Relaxed crystal structures

Co10Ni2BP11 (Pm), relaxed in PBEsol:
{"group": "Pm", "cell": {"a": 14.909, "b": 3.203, "c": 5.474, "beta": 89.74}, "sites": [["Co", "1a", 0.001, 0, 0.207], ["Co", "1a", 0.3321, 0, 0.2114], ["Co", "1a", 0.6685, 0, 0.207], ["Ni", "1a", 0.1619, 0, 0.3324], ["Co", "1a", 0.5002, 0, 0.318], ["Co", "1a", 0.8361, 0, 0.3114], ["Ni", "1b", 0.1592, 0.5, 0.7054], ["Co", "1b", 0.499, 0.5, 0.7094], ["Co", "1b", 0.8348, 0.5, 0.7037], ["Co", "1b", -0.0009, 0.5, 0.8093], ["Co", "1b", 0.3309, 0.5, 0.8199], ["Co", "1b", 0.6676, 0.5, 0.8167], ["B", "1a", 0.0557, 0, 0.5867], ["P", "1a", 0.3951, 0, 0.5964], ["P", "1a", 0.7326, 0, 0.592], ["P", "1a", 0.2281, 0, 0.9332], ["P", "1a", 0.5641, 0, 0.9309], ["P", "1a", 0.8999, 0, 0.9249], ["P", "1b", 0.0992, 0.5, 0.093], ["P", "1b", 0.4361, 0.5, 0.0957], ["P", "1b", 0.7729, 0.5, 0.0924], ["P", "1b", 0.2678, 0.5, 0.4356], ["P", "1b", 0.6042, 0.5, 0.4311], ["P", "1b", 0.9474, 0.5, 0.4397]]}
